Relaxed structures from a DFT study of the reaction O-Si(nPr)Cl2* + H2O → O-Si(nPr)Cl(OH)* + HCl (co-reactant's ligand exchange; following O-H* + Si(nPr)Cl3 → O-Si(nPr)Cl2* + HCl; the grafted Si is bonded to one O of the surface) on amorphous SiO2 with 4.1 OH per nm²

They can include metastable forms and reference structures, such as a clean host or a free molecule. Learned potentials proposed many of the starting structures, and made any amorphous part.

A slab (C3Cl2H20O61Si30), relaxed in r2SCAN+rVV10 with the first 34 atoms held:
116
Lattice="12.0481 0 0 -0.1842 12.0409 0 0 0 27.5" pbc="T T F"
H 6.495 8.504 6
H 1.397 2.37 6.221
H 5.891 4.253 6.189
H 11.44 11.547 6.236
O 0.269 11.59 6.618
O 0.771 2.226 6.933
O 8.161 3.645 7.092
H 10.634 4.226 7.212
Si 6.606 3.958 7.436
Si 6.571 8.685 7.449
Si 0.771 0.764 7.654
O 7.192 10.182 7.744
H 2.94 4.14 7.884
Si 9.444 3.98 8.027
O 5.941 2.668 8.148
O 7.549 7.546 8.092
O 5.076 8.57 8.086
O 2.237 0.405 8.21
O 6.488 5.182 8.481
O 9.145 0.083 8.704
O 11.695 0.874 8.784
O 9.067 5.368 8.81
O 3.884 10.753 8.875
O 9.703 2.679 8.951
Si 7.654 6.183 8.968
Si 7.948 10.878 9
Si 3.326 0.06 9.346
Si 10.2 1.178 9.301
Si 4.285 9.267 9.312
O 8.806 9.659 9.647
O 2.968 8.441 9.835
O 6.863 11.426 10.101
O 5.329 9.28 10.562
O 2.308 11.819 10.685
Si 3.011 4.295 9.331
O 3.008 5.891 9.47
O 4.471 1.164 9.659
Si 5.367 2.513 9.672
O 4.379 3.744 9.988
O 1.794 3.601 10.151
O 7.324 6.416 10.54
Si 2.849 7.024 10.577
O 6.52 2.617 10.824
O 10.351 1.095 10.901
Si 9.206 9.467 11.206
O 1.402 6.804 11.285
O 10.705 9.975 11.456
O 11.72 3.282 11.561
O 4.129 7.036 11.586
Si 1.288 3.32 11.666
O 9.012 7.953 11.707
Si 7.114 11.473 11.715
O 9.034 3.176 11.773
Si 10.444 2.36 11.915
Si 4.961 8.407 11.913
O 7.965 0.851 12.044
Si 7.606 2.422 12.02
Si 7.661 7.089 11.965
Si 2.004 0.296 12.129
O 8.196 10.353 12.09
O 1.947 1.927 12.206
O 0.328 11.795 12.343
O 6.407 7.995 12.491
O 1.685 4.585 12.638
Si 1.173 6.131 12.746
Si 11.437 10.568 12.764
O 5.884 11.298 12.754
O 3.966 9.268 12.85
O 7.957 6.072 13.184
O 0.246 9.315 13.326
O 2.744 11.641 13.266
O 10.706 1.814 13.403
O 11.707 6.153 13.357
O 7.152 2.74 13.541
O 1.958 7.172 13.731
O 10.371 11.202 13.818
Si 3.363 10.298 13.944
Si 10.308 0.647 14.447
Si 1.172 8.469 14.355
Si 5.965 11.261 14.411
Si 8.237 6.487 14.741
Si 11.199 6.621 14.846
O 9.708 7.234 14.79
O 8.787 0.935 14.869
Si 7.418 1.843 14.899
O 2.274 9.518 14.875
O 7.069 10.192 14.887
O 4.537 10.727 14.938
O 6.274 0.709 14.989
H 6.982 8.352 15.074
H 7.92 10.359 15.348
O 7.123 7.438 15.382
O 0.136 7.799 15.418
Cl 1.272 2.978 15.532
O 11.294 0.772 15.718
O 8.359 5.146 15.652
H 9.676 9.182 15.752
H 11.805 4.681 15.875
H 9.268 4.966 15.947
O 11.11 5.354 15.86
H 7.555 3.709 16.075
O 7.336 2.765 16.197
O 9.365 9.969 16.224
H 2.248 0.023 16.342
Si 0.354 1.48 16.638
H 9.119 9.647 17.098
H 0.214 10.547 17.092
C 1.625 0.28 17.208
H 2.596 9.814 17.497
C 0.848 11.049 17.829
H 2.291 0.786 17.916
Cl 11.448 2.408 18.19
C 1.934 10.097 18.317
H 1.504 9.186 18.736
H 0.191 11.318 18.663
H 2.545 10.568 19.09

A slab (C3ClH19O61Si30), relaxed in r2SCAN+rVV10 with the first 34 atoms held:
114
Lattice="12.0481 0 0 -0.1842 12.0409 0 0 0 27.5" pbc="T T F"
H 6.495 8.504 6
H 1.397 2.37 6.221
H 5.891 4.253 6.189
H 11.44 11.547 6.236
O 0.269 11.59 6.618
O 0.771 2.226 6.933
O 8.161 3.645 7.092
H 10.634 4.226 7.212
Si 6.606 3.958 7.436
Si 6.571 8.685 7.449
Si 0.771 0.764 7.654
O 7.192 10.182 7.744
H 2.94 4.14 7.884
Si 9.444 3.98 8.027
O 5.941 2.668 8.148
O 7.549 7.546 8.092
O 5.076 8.57 8.086
O 2.237 0.405 8.21
O 6.488 5.182 8.481
O 9.145 0.083 8.704
O 11.695 0.874 8.784
O 9.067 5.368 8.81
O 3.884 10.753 8.875
O 9.703 2.679 8.951
Si 7.654 6.183 8.968
Si 7.948 10.878 9
Si 3.326 0.06 9.346
Si 10.2 1.178 9.301
Si 4.285 9.267 9.312
O 8.806 9.659 9.647
O 2.968 8.441 9.835
O 6.863 11.426 10.101
O 5.329 9.28 10.562
O 2.308 11.819 10.685
Si 3.009 4.303 9.334
O 2.99 5.896 9.484
O 4.47 1.168 9.664
Si 5.362 2.521 9.668
O 4.383 3.755 9.984
O 1.808 3.592 10.162
O 7.332 6.408 10.543
Si 2.835 7.03 10.597
O 6.529 2.644 10.808
O 10.362 1.092 10.899
Si 9.204 9.47 11.212
O 1.405 6.797 11.327
O 10.704 9.972 11.456
O 11.741 3.274 11.566
O 4.126 7.043 11.594
Si 1.308 3.321 11.681
O 9.001 7.96 11.723
Si 7.123 11.498 11.703
O 9.066 3.189 11.762
Si 10.467 2.355 11.911
Si 4.96 8.411 11.916
O 7.986 0.875 11.997
Si 7.631 2.445 11.981
Si 7.654 7.085 11.969
Si 2.017 0.295 12.136
O 8.199 10.374 12.1
O 1.965 1.927 12.229
O 0.333 11.805 12.336
O 6.412 8.01 12.477
O 1.694 4.575 12.663
Si 11.486 10.54 12.748
O 5.89 11.371 12.745
Si 1.169 6.122 12.798
O 3.994 9.285 12.864
O 7.909 6.072 13.206
O 0.354 9.312 13.242
O 2.763 11.638 13.268
O 10.726 1.792 13.397
O 11.712 6.142 13.41
O 7.191 2.751 13.514
O 1.977 7.157 13.772
O 10.432 11.143 13.845
Si 3.375 10.299 13.964
Si 10.354 0.604 14.426
Si 1.191 8.472 14.36
Si 5.954 11.333 14.395
H 3.343 3.128 14.607
O 8.777 0.795 14.733
Si 8.164 6.584 14.74
H 8.044 10.607 14.692
Si 7.5 1.814 14.824
O 9.688 7.116 14.799
Si 11.216 6.615 14.924
O 2.3 9.516 14.892
O 7.141 10.335 14.896
O 4.571 10.741 14.943
O 6.27 0.783 14.986
H 7.131 8.613 15.102
H 0.879 3.279 15.228
O 7.127 7.66 15.306
O 0.096 7.885 15.388
H 2.16 1.113 15.513
H 4.433 2.149 15.596
C 3.537 2.766 15.62
O 11.229 0.76 15.763
O 7.952 5.307 15.758
H 7.701 3.728 15.903
O 11.428 5.485 16.026
O 7.699 2.761 16.108
C 2.344 1.983 16.153
C 1.089 2.855 16.22
H 3.737 3.638 16.248
H 10.878 4.694 16.18
H 7.623 5.617 16.609
H 9.441 2.848 16.697
O 10.38 3.111 16.686
Si 11.594 2.013 16.752
H 1.258 3.72 16.87
H 2.572 1.586 17.146
Cl 11.742 1.22 18.629

A slab (C3ClH19O61Si30), relaxed in r2SCAN+rVV10 with the first 34 atoms held:
114
Lattice="12.0481 0 0 -0.1842 12.0409 0 0 0 27.5" pbc="T T F"
H 6.495 8.504 6
H 1.397 2.37 6.221
H 5.891 4.253 6.189
H 11.44 11.547 6.236
O 0.269 11.59 6.618
O 0.771 2.226 6.933
O 8.161 3.645 7.092
H 10.634 4.226 7.212
Si 6.606 3.958 7.436
Si 6.571 8.685 7.449
Si 0.771 0.764 7.654
O 7.192 10.182 7.744
H 2.94 4.14 7.884
Si 9.444 3.98 8.027
O 5.941 2.668 8.148
O 7.549 7.546 8.092
O 5.076 8.57 8.086
O 2.237 0.405 8.21
O 6.488 5.182 8.481
O 9.145 0.083 8.704
O 11.695 0.874 8.784
O 9.067 5.368 8.81
O 3.884 10.753 8.875
O 9.703 2.679 8.951
Si 7.654 6.183 8.968
Si 7.948 10.878 9
Si 3.326 0.06 9.346
Si 10.2 1.178 9.301
Si 4.285 9.267 9.312
O 8.806 9.659 9.647
O 2.968 8.441 9.835
O 6.863 11.426 10.101
O 5.329 9.28 10.562
O 2.308 11.819 10.685
Si 3.011 4.299 9.332
O 3.001 5.894 9.475
O 4.471 1.167 9.664
Si 5.364 2.52 9.669
O 4.385 3.753 9.986
O 1.81 3.587 10.158
O 7.339 6.413 10.543
Si 2.84 7.025 10.587
O 6.529 2.642 10.811
O 10.36 1.09 10.899
Si 9.199 9.475 11.213
O 1.405 6.79 11.305
O 10.699 9.979 11.453
O 11.746 3.266 11.568
O 4.127 7.04 11.59
Si 1.313 3.313 11.679
O 9.006 7.966 11.732
Si 7.116 11.5 11.706
O 9.067 3.191 11.751
Si 10.465 2.355 11.91
Si 4.961 8.408 11.915
O 7.984 0.876 12.004
Si 7.635 2.447 11.982
Si 7.66 7.089 11.972
Si 2.011 0.289 12.135
O 8.187 10.371 12.099
O 1.97 1.92 12.227
O 0.326 11.806 12.333
O 6.41 8.005 12.479
O 1.705 4.57 12.652
Si 11.476 10.544 12.748
O 5.878 11.385 12.747
Si 1.168 6.112 12.772
O 3.995 9.277 12.869
O 7.926 6.077 13.203
O 0.331 9.312 13.255
O 2.746 11.621 13.267
O 10.704 1.798 13.402
O 11.703 6.132 13.364
O 7.207 2.762 13.517
O 1.964 7.149 13.753
O 10.42 11.149 13.839
Si 3.361 10.285 13.965
Si 10.346 0.606 14.427
Si 1.168 8.452 14.355
Si 5.929 11.366 14.399
O 8.767 0.786 14.754
Si 7.502 1.827 14.832
Si 8.138 6.535 14.761
Si 11.279 6.492 14.927
O 2.286 9.492 14.889
O 7.128 10.392 14.918
O 4.552 10.751 14.94
H 8.013 10.769 14.859
O 6.244 0.823 14.983
O 9.708 6.821 14.957
H 7.238 8.68 15.04
O 7.22 7.735 15.277
H 1.954 1.15 15.401
O 0.073 7.833 15.37
O 7.64 5.31 15.744
O 11.24 0.743 15.752
H 7.653 3.744 15.943
O 11.7 5.32 15.929
O 7.747 2.771 16.11
H 11.118 4.578 16.182
H 1.149 3.344 16.288
C 2.203 1.448 16.424
H 3.172 1.953 16.363
H 7.058 5.656 16.428
H 9.478 2.916 16.699
O 10.441 3.085 16.737
C 1.156 2.454 16.927
Si 11.47 1.826 16.955
H 2.964 11.612 16.963
C 2.331 0.209 17.301
H 1.233 11.651 17.29
H 1.419 2.807 17.929
H 2.53 0.486 18.339
Cl 10.964 0.862 18.692

A slab (C3ClH19O61Si30), relaxed in r2SCAN+rVV10 with the first 34 atoms held:
114
Lattice="12.0481 0 0 -0.1842 12.0409 0 0 0 27.5" pbc="T T F"
H 6.495 8.504 6
H 1.397 2.37 6.221
H 5.891 4.253 6.189
H 11.44 11.547 6.236
O 0.269 11.59 6.618
O 0.771 2.226 6.933
O 8.161 3.645 7.092
H 10.634 4.226 7.212
Si 6.606 3.958 7.436
Si 6.571 8.685 7.449
Si 0.771 0.764 7.654
O 7.192 10.182 7.744
H 2.94 4.14 7.884
Si 9.444 3.98 8.027
O 5.941 2.668 8.148
O 7.549 7.546 8.092
O 5.076 8.57 8.086
O 2.237 0.405 8.21
O 6.488 5.182 8.481
O 9.145 0.083 8.704
O 11.695 0.874 8.784
O 9.067 5.368 8.81
O 3.884 10.753 8.875
O 9.703 2.679 8.951
Si 7.654 6.183 8.968
Si 7.948 10.878 9
Si 3.326 0.06 9.346
Si 10.2 1.178 9.301
Si 4.285 9.267 9.312
O 8.806 9.659 9.647
O 2.968 8.441 9.835
O 6.863 11.426 10.101
O 5.329 9.28 10.562
O 2.308 11.819 10.685
Si 3.027 4.3 9.329
O 3.03 5.896 9.451
O 4.468 1.166 9.661
Si 5.371 2.512 9.672
O 4.393 3.749 9.989
O 1.821 3.603 10.165
O 7.321 6.417 10.536
Si 2.859 7.018 10.571
O 6.526 2.61 10.819
O 10.352 1.094 10.899
Si 9.197 9.467 11.214
O 1.419 6.757 11.275
O 11.726 3.283 11.528
O 10.685 9.99 11.493
O 4.138 7.03 11.579
Si 1.291 3.315 11.666
O 9.005 7.953 11.708
Si 7.112 11.488 11.706
O 9.037 3.185 11.756
Si 10.447 2.373 11.897
Si 4.967 8.402 11.912
O 7.974 0.858 12.044
Si 7.613 2.43 12.016
Si 7.66 7.077 11.968
Si 2.005 0.279 12.139
O 8.18 10.356 12.1
O 1.934 1.918 12.238
O 0.328 11.787 12.369
O 6.412 7.997 12.489
O 1.676 4.557 12.677
O 5.868 11.324 12.728
Si 1.174 6.121 12.752
O 3.971 9.262 12.845
Si 11.424 10.571 12.806
O 7.945 6.045 13.17
O 11.711 6.154 13.343
O 2.758 11.63 13.273
O 10.722 1.838 13.384
O 0.24 9.323 13.356
O 7.158 2.757 13.532
O 1.967 7.177 13.712
O 10.357 11.225 13.863
Si 3.373 10.278 13.953
Si 1.171 8.455 14.37
Si 5.965 11.279 14.38
Si 10.327 0.7 14.458
H 8.031 10.419 14.569
Si 8.249 6.453 14.732
O 9.702 7.205 14.747
Si 11.19 6.604 14.844
O 8.795 0.97 14.861
Si 7.412 1.863 14.896
H 1.33 3.067 14.893
O 2.286 9.502 14.88
O 7.129 10.25 14.865
O 4.572 10.695 14.933
O 6.265 0.727 14.952
H 7.029 8.317 15.147
O 7.106 7.377 15.368
O 0.145 7.768 15.419
O 0.69 3.139 15.608
O 8.386 5.099 15.623
O 11.332 0.842 15.706
H 11.767 4.591 15.768
O 11.117 5.321 15.825
H 9.301 4.949 15.926
H 2.405 0.617 16.058
H 7.564 3.707 16.095
O 7.295 2.772 16.196
Si 0.331 1.794 16.503
C 1.823 0.822 16.968
H 0.734 10.903 17.023
H 3.225 10.593 17.3
H 2.465 1.452 17.594
C 1.317 11.546 17.689
Cl 11.402 2.562 18.119
C 2.573 10.817 18.145
H 2.323 9.876 18.636
H 0.676 11.751 18.553
H 3.14 11.426 18.853

A slab (C3ClH19O61Si30), relaxed in r2SCAN+rVV10 with the first 34 atoms held:
114
Lattice="12.0481 0 0 -0.1842 12.0409 0 0 0 27.5" pbc="T T F"
H 6.495 8.504 6
H 1.397 2.37 6.221
H 5.891 4.253 6.189
H 11.44 11.547 6.236
O 0.269 11.59 6.618
O 0.771 2.226 6.933
O 8.161 3.645 7.092
H 10.634 4.226 7.212
Si 6.606 3.958 7.436
Si 6.571 8.685 7.449
Si 0.771 0.764 7.654
O 7.192 10.182 7.744
H 2.94 4.14 7.884
Si 9.444 3.98 8.027
O 5.941 2.668 8.148
O 7.549 7.546 8.092
O 5.076 8.57 8.086
O 2.237 0.405 8.21
O 6.488 5.182 8.481
O 9.145 0.083 8.704
O 11.695 0.874 8.784
O 9.067 5.368 8.81
O 3.884 10.753 8.875
O 9.703 2.679 8.951
Si 7.654 6.183 8.968
Si 7.948 10.878 9
Si 3.326 0.06 9.346
Si 10.2 1.178 9.301
Si 4.285 9.267 9.312
O 8.806 9.659 9.647
O 2.968 8.441 9.835
O 6.863 11.426 10.101
O 5.329 9.28 10.562
O 2.308 11.819 10.685
Si 3.004 4.297 9.335
O 2.994 5.892 9.483
O 4.473 1.165 9.664
Si 5.364 2.52 9.671
O 4.377 3.749 9.986
O 1.798 3.592 10.163
O 7.319 6.416 10.536
Si 2.846 7.028 10.591
O 6.523 2.647 10.821
O 10.367 1.095 10.898
Si 9.207 9.463 11.207
O 1.414 6.803 11.322
O 10.716 9.948 11.442
O 11.736 3.274 11.592
O 4.133 7.044 11.592
Si 1.305 3.315 11.685
O 9.001 7.954 11.71
Si 7.127 11.496 11.706
O 9.061 3.187 11.78
Si 10.46 2.35 11.922
Si 4.967 8.412 11.918
O 7.992 0.874 11.98
Si 7.625 2.44 11.997
Si 7.654 7.081 11.964
Si 2.015 0.29 12.137
O 8.208 10.372 12.1
O 1.96 1.919 12.223
O 0.337 11.783 12.336
O 6.416 8.01 12.487
O 1.706 4.574 12.656
Si 11.492 10.514 12.735
Si 1.191 6.119 12.784
O 5.906 11.371 12.765
O 3.997 9.284 12.867
O 7.924 6.051 13.174
O 0.356 9.282 13.24
O 2.76 11.635 13.269
O 10.71 1.76 13.4
O 11.728 6.146 13.393
O 7.181 2.719 13.534
O 1.995 7.142 13.772
O 10.429 11.101 13.827
Si 3.379 10.302 13.965
Si 10.324 0.557 14.402
Si 1.211 8.459 14.353
Si 5.96 11.314 14.419
H 8.002 10.432 14.634
O 8.75 0.732 14.704
Si 8.229 6.5 14.723
O 9.68 7.259 14.707
Si 7.502 1.785 14.847
Si 11.173 6.679 14.849
O 2.301 9.513 14.893
O 7.096 10.253 14.907
O 6.266 0.76 15.029
O 4.561 10.741 14.954
H 7.003 8.366 15.131
O 7.087 7.426 15.354
O 0.122 7.858 15.392
O 8.377 5.166 15.648
O 11.182 0.694 15.753
Cl 0.986 3.036 15.825
O 11.048 5.472 15.924
H 7.793 3.676 15.98
H 11.712 4.77 16.001
H 9.294 5.069 15.979
O 7.77 2.701 16.139
Si 11.689 1.788 16.842
H 1.03 11.324 16.885
H 2.376 0.591 16.962
H 9.562 2.589 17.025
O 10.468 2.717 17.352
C 1.68 0 17.567
C 0.597 0.922 18.151
H 3.023 10.638 18.195
C 2.269 11.289 18.641
H 11.936 0.339 18.751
H 1.041 1.658 18.829
H 1.6 10.668 19.241
H 2.777 11.981 19.316
